Relaxed structures: P63/mmc Zr(10-11) on F-43m InP(110)

5 cells of Zr(10-11) on 4 of InP(110), with [1-543] along [1-1-1]; the film is strained by +2.9% and +0.5% in the plane and −1.6% along its normal. The learned potential PET-MAD placed the film on the substrate, for up to three pairs of terminations. DFT then relaxed up to 6 Å on each side of the interface, with the rest of the substrate held and the rest of the film rigid, and the same atoms of each slab alone.

The strained slab of P63/mmc Zr(10-11) alone (Zr50), relaxed in r2SCAN+rVV10:
50
Lattice="8.3241 5.886 0 -8.3241 5.886 0 0 0 23.04" pbc="T T F"
Zr -0.358 1.296 6.562
Zr -5.357 7.18 6.566
Zr -2.022 7.179 6.566
Zr 1.303 7.18 6.563
Zr 4.634 7.178 6.569
Zr -3.671 4.536 7.063
Zr -0.341 4.536 7.063
Zr 2.982 4.535 7.062
Zr 6.322 4.537 7.064
Zr 1.318 10.422 7.063
Zr -2.019 2.536 8.833
Zr 1.31 2.54 8.834
Zr -3.685 8.42 8.832
Zr -0.355 8.425 8.834
Zr 2.974 8.422 8.833
Zr -5.336 5.764 9.346
Zr -2.004 5.764 9.347
Zr 1.325 5.766 9.345
Zr 4.654 5.762 9.347
Zr 7.985 5.766 9.346
Zr -3.674 3.94 11.295
Zr -0.345 3.94 11.295
Zr 2.985 3.94 11.295
Zr -2.009 9.826 11.295
Zr 1.32 9.826 11.295
Zr 1.324 1.252 11.753
Zr -3.671 7.138 11.753
Zr -0.341 7.138 11.753
Zr 2.989 7.138 11.753
Zr 6.318 7.138 11.753
Zr -5.338 5.25 13.683
Zr -2.008 5.25 13.683
Zr 1.321 5.25 13.683
Zr 4.651 5.251 13.683
Zr -0.344 11.136 13.683
Zr -3.657 2.605 14.223
Zr -0.327 2.605 14.223
Zr 3.002 2.605 14.223
Zr -1.992 8.491 14.223
Zr 1.337 8.491 14.223
Zr -7.006 6.414 15.987
Zr -3.676 6.414 15.987
Zr -0.347 6.414 15.987
Zr 2.983 6.414 15.987
Zr 6.312 6.414 15.987
Zr -5.329 3.83 16.455
Zr -1.999 3.83 16.455
Zr 1.331 3.83 16.455
Zr 4.66 3.83 16.455
Zr -0.334 9.716 16.455
